Relaxed surfaces of CaHfO3 (Pnma)

Miller indices refer to the conventional cell with roughly a = 5.7 Å, b = 7.9 Å, c = 5.5 Å. A slab's termination, or an adsorbate's site, needn't be the most stable one. Unless it was free, the lattice is the bulk crystal's, which may come from another functional.

A (121) slab (16 Ca, 16 Hf and 48 O atoms), relaxed in PBEsol:
80
Lattice="7.9557 0 0 -0.2607 11.2362 0 0 0 25.8824" pbc="T T F"
O 7.617 9.435 7.711
O 3.829 1.805 7.81
O 7.771 3.634 7.933
O 3.894 7.598 7.875
O 1.936 5.482 8.16
Ca 1.737 8.421 8.248
Ca 2.026 2.975 8.483
Ca 5.778 2.839 8.573
O 6.155 0.528 8.748
Ca 5.973 8.251 8.689
O 1.933 10.652 8.673
Hf 4.063 0.17 8.84
Hf 0.006 5.36 8.811
O 5.905 5.719 8.835
Hf 3.817 5.901 8.829
Hf -0.156 11.039 8.793
O 0.162 7.383 9.616
O 3.748 3.924 9.76
O 0.777 1.566 9.901
O 4.491 9.635 9.875
O 3.424 6.749 10.522
O 7.562 10.157 10.514
O 3.844 0.987 10.604
O 0.346 4.6 10.57
O 6.101 2.708 10.916
Ca 5.998 0.136 11.382
Ca 1.896 0.062 11.488
Hf 0.133 2.725 11.495
Hf 4.128 2.883 11.507
Hf 0.019 8.311 11.455
Hf 3.98 8.5 11.465
O 5.97 7.824 11.568
O 1.983 8.998 11.616
Ca 6.286 5.534 11.79
Ca 2.174 5.394 11.856
O 2.129 2.88 12.08
O 7.786 1.053 12.638
O 4.364 4.593 12.597
O 0.422 6.674 12.601
O 4.518 10.029 12.768
O 7.546 3.985 13.114
O 4.538 1.725 13.244
O 3.687 7.34 13.281
O 7.7 9.421 13.286
O 1.979 11.135 13.802
Ca 1.934 8.62 14.026
Ca 5.778 8.48 14.092
O 2.125 5.016 14.266
O 6.093 6.19 14.314
Hf 4.236 0.054 14.387
Ca 2.473 2.717 14.394
Hf 0.129 5.514 14.417
Hf 4.09 5.704 14.427
Hf -0.02 11.131 14.375
Ca 6.327 2.643 14.5
O 6.224 0.07 14.966
O 0.525 1.792 15.279
O 3.762 9.414 15.313
O 4.502 3.857 15.369
O 0.684 7.266 15.36
O 3.592 1.212 15.982
O 7.572 4.379 16.007
O 0.36 10.091 16.122
O 3.946 6.631 16.267
Hf 0.306 2.608 17.042
O 6.159 8.296 17.048
O 6.169 2.25 17.134
Hf 4.264 2.975 17.089
Hf 0.291 8.113 17.053
Hf 4.102 8.655 17.071
O 2.175 3.363 17.209
Ca 6.091 5.764 17.194
Ca 6.286 11.175 17.31
Ca 2.082 11.039 17.4
Ca 2.371 5.594 17.635
O 2.172 8.532 17.723
O 4.293 10.381 17.949
O 0.214 6.417 18.007
O 0.54 0.973 18.073
O 4.447 4.579 18.171

A (101) slab (12 Ca, 12 Hf and 36 O atoms), relaxed in PBEsol with the first 20 atoms held:
60
Lattice="7.939 0 0 0 7.9557 0 0 0 25.7949" pbc="T T F"
Ca 5.954 5.798 11.486
Ca 5.954 1.925 11.594
O 0.448 7.23 11.732
O 3.522 7.23 11.732
O 4.417 4.052 11.753
O 7.491 4.052 11.753
Ca 1.985 1.402 11.891
Ca 1.985 5.484 11.999
O 1.985 3.341 13.151
O 4.417 1.601 13.33
O 7.491 1.601 13.33
O 5.954 6.994 13.466
Hf 0 3.587 13.73
Hf 3.969 3.587 13.73
Hf 0 7.565 13.73
Hf 3.969 7.565 13.73
O 1.985 0.18 13.995
O 0.448 5.573 14.13
O 3.522 5.573 14.13
O 5.954 3.832 14.309
O 4.464 0.101 7.769
O 7.444 0.101 7.769
Ca 5.954 1.725 7.765
O 0.471 3.466 7.782
O 3.498 3.466 7.782
Ca 5.954 6.349 7.805
Ca 1.985 5.235 7.997
Ca 1.985 1.755 8.079
O 1.985 7.375 9.053
O 4.441 5.7 9.367
O 7.468 5.7 9.367
O 5.954 3.1 9.518
Hf 3.983 3.707 9.732
Hf 7.926 3.707 9.732
Hf 0.045 7.688 9.709
Hf 3.925 7.688 9.709
O 1.985 4.291 10.042
O 0.497 1.714 10.099
O 3.472 1.714 10.099
O 5.954 0.008 10.238
Ca 5.954 1.764 15.513
O 0.402 3.043 15.696
O 3.568 3.043 15.696
Ca 5.954 5.646 15.715
O 4.433 7.919 15.746
O 7.476 7.919 15.746
Ca 1.985 5.43 16.033
Ca 1.985 1.351 16.095
O 4.141 5.488 17.203
O 7.767 5.488 17.203
O 5.954 3.274 17.348
O 1.985 7.304 17.348
Hf 0.041 3.44 17.582
Hf 3.929 3.44 17.582
Hf 4.075 7.518 17.642
Hf 7.834 7.518 17.642
O 1.985 3.892 17.929
O 0.307 1.498 18.011
O 3.663 1.498 18.011
O 5.954 7.469 18.302

A (001) slab (8 Ca, 8 Hf and 24 O atoms), relaxed in PBEsol:
40
Lattice="5.717 0 0 0 7.939 0 0 0 25.5139" pbc="T T F"
O 4.814 0.057 7.788
O 4.814 3.913 7.788
O 2.589 5.954 7.999
Ca 0.229 5.954 8.292
Ca 0.164 1.985 8.489
O 2.56 1.985 8.578
Hf 3.074 4.039 8.632
Hf 3.074 7.87 8.632
O 1.166 4.317 9.716
O 1.166 7.591 9.716
O 3.845 4.321 10.407
O 3.845 7.588 10.407
O 5.397 1.985 10.728
Hf 5.713 0.012 11.331
Hf 5.713 3.957 11.331
Ca 2.497 5.954 11.342
Ca 3.115 1.985 11.496
O 0.149 5.954 11.915
O 1.624 0.485 12.499
O 1.624 3.484 12.499
O 4.482 0.485 13.015
O 4.482 3.484 13.015
O 3.008 5.954 13.599
Ca 0.257 1.985 14.018
Hf 2.855 0.012 14.183
Hf 2.855 3.957 14.183
Ca 5.355 5.954 14.171
O 2.538 1.985 14.786
O 0.987 4.321 15.107
O 0.987 7.588 15.107
O 4.024 4.317 15.798
O 4.024 7.591 15.798
O 5.419 1.985 16.936
Hf 0.215 4.039 16.882
Hf 0.215 7.87 16.882
Ca 3.022 1.985 17.025
Ca 3.087 5.954 17.222
O 5.448 5.954 17.514
O 1.956 0.057 17.726
O 1.956 3.913 17.726

A (010) slab (8 Ca, 8 Hf and 24 O atoms), relaxed in PBEsol with the first 14 atoms held:
40
Lattice="5.5326 0 0 0 5.717 0 0 0 29.3608" pbc="T T F"
O 3.864 1.149 13.017
O 4.435 4.007 13.017
Hf 0 0 13.464
Hf 2.766 2.858 13.464
O 1.098 1.709 13.912
O 1.669 4.568 13.912
Ca 2.691 0.291 15.449
O 3.353 2.632 15.449
Ca 0.075 3.15 15.449
O 4.946 5.491 15.449
O 1.098 1.709 16.986
O 1.669 4.568 16.986
Hf 0 0 17.434
Hf 2.766 2.858 17.434
O 3.295 2.57 7.536
O 5.004 5.429 7.536
Ca 2.912 0.355 7.715
Ca 5.387 3.214 7.715
O 1.04 1.759 9.058
O 1.726 4.617 9.058
Hf 0.021 0.019 9.462
Hf 2.745 2.877 9.462
O 3.806 1.077 9.878
O 4.493 3.936 9.878
O 0.578 0.227 11.484
Ca 5.47 2.565 11.494
O 2.188 3.086 11.484
Ca 2.829 5.423 11.494
O 3.876 1.162 17.91
O 4.423 4.021 17.91
O 0.608 0.192 19.427
O 2.159 3.051 19.427
Ca 5.384 2.614 19.558
Ca 2.915 5.472 19.558
O 3.977 1.294 20.99
O 4.322 4.152 20.99
Hf 2.646 2.847 21.321
Hf 0.12 5.706 21.321
O 1.093 1.711 21.773
O 1.673 4.569 21.773

A (100) slab (8 Ca, 8 Hf and 24 O atoms), relaxed in PBEsol:
40
Lattice="5.5326 0 0 0 7.939 0 0 0 25.8935" pbc="T T F"
O 0.938 4.096 7.793
O 0.938 7.812 7.793
O 3.3 5.954 8.311
Ca 0.156 1.985 8.425
Ca 5.492 5.954 8.693
O 2.466 1.985 8.774
Hf 2.616 4.068 8.757
Hf 2.616 7.841 8.757
O 4.468 0.41 9.763
O 4.468 3.56 9.763
O 1.77 4.395 10.482
O 1.77 7.514 10.482
Ca 2.874 1.985 11.215
O 4.952 5.954 11.268
Hf 5.487 3.982 11.472
Hf 5.487 7.926 11.472
O 0.588 1.985 11.655
Ca 2.706 5.954 11.932
O 3.882 0.437 12.668
O 3.882 3.533 12.668
O 1.116 4.406 13.225
O 1.116 7.502 13.225
Ca 5.472 1.985 13.961
O 3.354 5.954 14.239
Hf 2.721 0.013 14.422
Hf 2.721 3.957 14.422
O 2.185 1.985 14.626
Ca 0.108 5.954 14.679
O 4.536 0.425 15.411
O 4.536 3.544 15.411
O 1.701 4.379 16.131
O 1.701 7.529 16.131
Hf 5.382 0.098 17.137
Hf 5.382 3.871 17.137
O 5.232 5.954 17.12
Ca 2.726 1.985 17.2
Ca 2.922 5.954 17.469
O 0.534 1.985 17.582
O 3.705 0.127 18.1
O 3.705 3.843 18.1

A (130) slab (20 Ca, 20 Hf and 60 O atoms), relaxed in PBEsol:
100
Lattice="5.5326 0 0 0 18.8992 0 0 0 27.2177" pbc="T T F"
O 3.119 18.363 7.477
O 5.06 4.757 7.757
O 0.75 8.924 7.851
Ca 2.907 4.854 7.972
O 1.818 2.825 8.235
O 3.619 11.322 8.256
Hf 2.907 1.113 8.368
Ca 2.851 16.464 8.533
Hf 5.372 10.459 8.6
Ca 5.516 6.928 8.806
O 3.27 6.935 8.852
O 0.686 16.6 8.887
O 4.653 1.719 8.987
Hf 0.113 3.569 9.219
Ca 2.6 9.073 9.237
O 4.135 14.338 9.291
O 1.131 11.618 9.437
Hf 2.88 12.778 9.547
O 1.218 5.214 9.82
Ca 0.048 18.573 9.904
O 2.226 0.466 10.082
O 4.751 9.382 10.089
O 3.916 4.406 10.249
Hf 5.527 15.485 10.343
O 1.544 14.121 10.397
O 3.936 16.91 10.526
Hf 2.809 6.158 10.723
O 1.639 7.872 10.907
Ca 2.885 2.548 11.242
O 0.625 2.906 11.237
O 3.488 12.013 11.197
Ca 0.199 12.4 11.525
O 4.474 6.962 11.628
O 1.159 16.95 11.567
O 4.506 0.493 11.821
Hf 2.834 18.141 11.77
Hf 0.029 8.706 11.89
O 4.998 14.55 12.246
Ca 5.524 4.978 12.263
O 1.076 10.437 12.286
Ca 2.706 14.931 12.451
O 2.22 5.502 12.593
O 1.76 0.642 12.868
Hf 0.082 1.839 12.922
O 3.964 9.534 12.928
O 3.994 3.131 13.136
Hf 2.803 11.192 13.056
O 1.698 13.006 13.311
O 3.419 17.125 13.426
Ca 2.909 7.627 13.649
Ca 0.143 17.573 13.568
O 0.653 8.075 13.791
O 4.464 12.193 13.906
O 1.227 3.17 14.082
Hf 0.037 14.008 14.162
Hf 2.848 4.462 14.296
O 4.526 5.658 14.35
O 1.197 15.666 14.289
O 4.986 0.798 14.624
Ca 5.472 10.269 14.766
O 3.843 14.763 14.931
Ca 2.758 1.322 14.954
O 2.231 10.65 14.972
Hf 2.796 16.494 15.328
O 1.74 5.807 15.397
Hf 0.067 7.058 15.448
O 1.707 18.238 15.589
O 3.925 8.25 15.651
Ca 2.965 12.8 15.693
O 3.392 3.395 15.98
Ca 0.119 3.752 15.975
O 0.722 13.187 16.021
O 4.405 17.327 16.311
Hf 0.043 0.142 16.494
O 1.17 8.29 16.692
O 4.311 11.078 16.821
Hf 2.76 9.714 16.875
O 1.149 1.894 16.969
O 4.992 5.834 17.135
O 1.985 15.818 17.129
Ca 2.815 6.627 17.313
O 3.984 1.086 17.397
Hf 0.114 12.422 17.67
O 3.897 13.582 17.781
O 1.369 10.862 17.926
Hf 2.879 2.731 17.999
Ca 5.366 16.127 17.98
O 1.886 4.581 18.231
O 3.452 8.6 18.331
O 0.503 18.265 18.366
Ca 2.749 18.272 18.412
Hf 2.606 14.741 18.618
Ca 0.085 8.736 18.684
Hf 0.14 5.187 18.85
O 4.584 3.475 18.982
O 0.853 13.878 18.961
Ca 0.14 1.446 19.246
O 3.516 16.275 19.367
O 2.293 1.543 19.461
O 0.353 6.837 19.741

A (140) slab (24 Ca, 24 Hf and 72 O atoms), relaxed in PBEsol:
120
Lattice="5.5326 0 0 0 24.2067 0 0 0 25.608" pbc="T T F"
O 4.938 2.568 7.425
O 0.707 14.738 7.411
O 1.578 5.61 7.467
O 3.604 17.163 7.56
O 5.058 10.505 7.743
O 0.545 22.561 7.711
Hf 0.142 4.267 7.894
Ca 2.645 21.976 7.864
Ca 2.892 10.581 8.01
Hf 5.352 16.343 8.028
Ca 0.062 0.576 8.338
O 4.148 20.232 8.349
O 4.127 5.208 8.588
O 1.803 8.593 8.63
O 3.22 12.781 8.581
Ca 5.481 12.812 8.597
O 2.197 1.014 8.711
Hf 2.705 6.755 8.673
Ca 2.586 14.952 8.709
Hf 2.879 18.705 8.726
O 1.1 17.603 8.753
Ca 3.07 3.023 9.245
Hf 0.048 9.482 9.335
O 1.596 20.279 9.269
Hf 5.479 21.577 9.33
O 4.379 7.797 9.359
O 3.857 22.832 9.489
O 4.694 15.419 9.588
O 0.808 3.773 9.659
O 1.156 11.194 9.807
O 4.485 1.386 10.315
O 3.895 10.512 10.267
Hf 2.755 0.131 10.398
O 1.176 22.978 10.407
O 2.121 6.37 10.486
Hf 2.746 12.268 10.539
O 1.563 13.973 10.467
O 3.47 18.143 10.455
Ca 5.382 5.98 10.562
Ca 0.182 18.554 10.745
Ca 2.874 8.658 11.231
O 3.93 4.097 11.301
O 4.409 13.169 11.324
O 5.002 20.722 11.259
Hf 0.043 2.767 11.401
O 0.569 8.998 11.441
O 1.667 1.527 11.502
Hf 0.008 14.907 11.461
Ca 2.709 21.238 11.455
O 1.053 16.679 11.702
Ca 5.457 11.281 12.14
O 4.279 6.831 12.338
O 3.401 23.476 12.255
Ca 0.117 23.872 12.272
O 1.1 4.223 12.436
Hf 2.759 5.431 12.374
O 3.933 15.84 12.39
Hf 2.792 17.508 12.38
O 1.689 19.343 12.441
O 2.146 11.803 12.479
O 4.912 1.892 13.129
Hf 5.525 8.264 13.234
O 3.867 9.472 13.172
O 4.455 18.559 13.167
Hf 0.025 20.394 13.228
O 1.167 22.062 13.218
O 1.513 6.864 13.27
Ca 2.883 14.03 13.336
O 0.635 14.426 13.353
Ca 2.691 2.414 13.468
O 3.82 21.223 13.906
O 4.433 12.168 14.106
Hf 2.775 22.995 14.147
O 3.336 4.697 14.167
Hf 2.81 10.928 14.207
Ca 5.475 16.664 14.153
O 1.642 0.526 14.284
O 1.164 9.598 14.307
O 2.236 17.18 14.349
Ca 0.108 5.037 14.377
Ca 2.949 19.348 14.863
Ca 2.616 7.715 15.046
Hf 5.513 1.427 15.069
O 4.887 7.325 15.122
O 4.33 23.929 15.141
Hf 5.521 13.564 15.21
O 3.943 14.924 15.201
O 0.703 19.759 15.153
O 1.128 3.184 15.341
O 1.719 12.309 15.293
O 3.923 2.501 15.801
O 3.574 9.922 15.949
O 1.928 22.483 16.02
O 1.091 15.07 16.119
O 1.612 5.898 16.249
Hf 2.814 4.214 16.273
Hf 2.713 16.325 16.278
O 4.363 17.623 16.339
Ca 0.304 10.672 16.363
Hf 5.471 6.94 16.935
O 4.963 12.682 16.897
Hf 0.113 19.197 16.882
O 3.866 20.299 16.854
Ca 5.352 22.95 16.899
O 0.453 0.914 17.027
Ca 2.715 0.884 17.011
O 4.569 5.102 16.978
O 1.36 8.487 17.02
Ca 2.828 13.119 17.27
O 1.382 17.67 17.259
Ca 0.126 3.114 17.598
Hf 2.586 21.559 17.58
Hf 2.908 9.428 17.713
Ca 5.411 15.926 17.744
O 2.291 3.19 17.865
O 3.312 15.341 17.897
O 0.838 20.739 18.048
O 4.344 8.085 18.141
O 2.171 11.127 18.183
O 3.473 23.164 18.197

A (120) slab (16 Ca, 16 Hf and 48 O atoms), relaxed in PBEsol:
80
Lattice="5.5326 0 0 0 13.9198 0 0 0 27.6467" pbc="T T F"
O 2.145 5.937 7.12
O 3.134 12.743 7.14
Ca 2.842 10.732 7.84
Ca 2.624 3.96 8.004
O 4.715 3.447 8.106
O 4.117 8.647 8.16
Hf 2.859 0.227 8.363
O 1.692 1.851 8.432
Hf 2.814 7.148 8.37
O 0.714 10.745 8.379
O 4.553 0.638 9.235
O 1.346 7.929 9.417
Hf 5.53 2.467 9.503
O 3.427 5.794 9.645
Hf 5.433 9.433 9.568
Ca 5.524 12.512 9.699
O 2.175 13.16 9.932
O 3.865 10.75 9.96
Ca 0.083 6.035 10.108
O 1.201 4.065 10.23
O 3.976 3.106 10.861
O 1.083 10.514 11.081
O 4.837 8.087 11.227
Ca 2.876 1.13 11.38
Hf 2.798 4.688 11.37
Hf 2.753 11.704 11.423
O 0.633 1.455 11.486
Ca 2.571 8.491 11.58
O 4.449 12.871 11.741
O 1.628 6.399 11.983
O 4.465 5.471 12.343
Ca 5.479 3.355 12.773
O 1.696 12.861 12.753
O 3.322 10.371 12.866
Hf 0.058 0.178 12.955
Hf 5.472 7.159 12.975
O 2.21 3.801 13.098
Ca 0.025 10.863 13.168
O 3.951 1.378 13.349
O 1.062 8.8 13.588
O 3.829 7.804 14.059
O 1.185 1.306 14.298
Ca 2.791 5.742 14.479
O 4.976 12.803 14.549
Hf 2.824 2.506 14.692
Hf 2.706 9.445 14.672
O 0.555 6.233 14.78
O 4.462 3.743 14.894
Ca 2.712 13.249 14.873
O 1.698 11.133 15.303
O 4.394 10.205 15.664
O 1.682 3.733 15.906
Ca 5.338 8.113 16.067
O 3.399 1.229 16.161
Hf 5.52 4.9 16.224
Ca 0.11 1.554 16.266
Hf 0.031 11.916 16.277
O 2.071 8.517 16.42
O 3.849 6.091 16.566
O 1.21 13.498 16.786
O 3.967 12.539 17.417
Ca 2.849 10.569 17.539
O 4.942 3.444 17.715
O 1.099 5.854 17.687
Ca 2.758 4.092 17.948
O 0.661 10.81 18.001
Hf 2.764 0.217 18.144
Hf 2.667 7.171 18.078
O 4.113 8.675 18.229
O 1.786 2.046 18.412
O 4.458 0.833 19.215
Hf 0.093 2.457 19.284
O 3.481 5.859 19.267
Hf 0.048 9.456 19.277
O 1.351 7.957 19.487
O 1.949 13.157 19.54
Ca 5.39 12.644 19.642
Ca 0.076 5.872 19.806
O 0.367 3.861 20.506
O 4.912 10.667 20.527
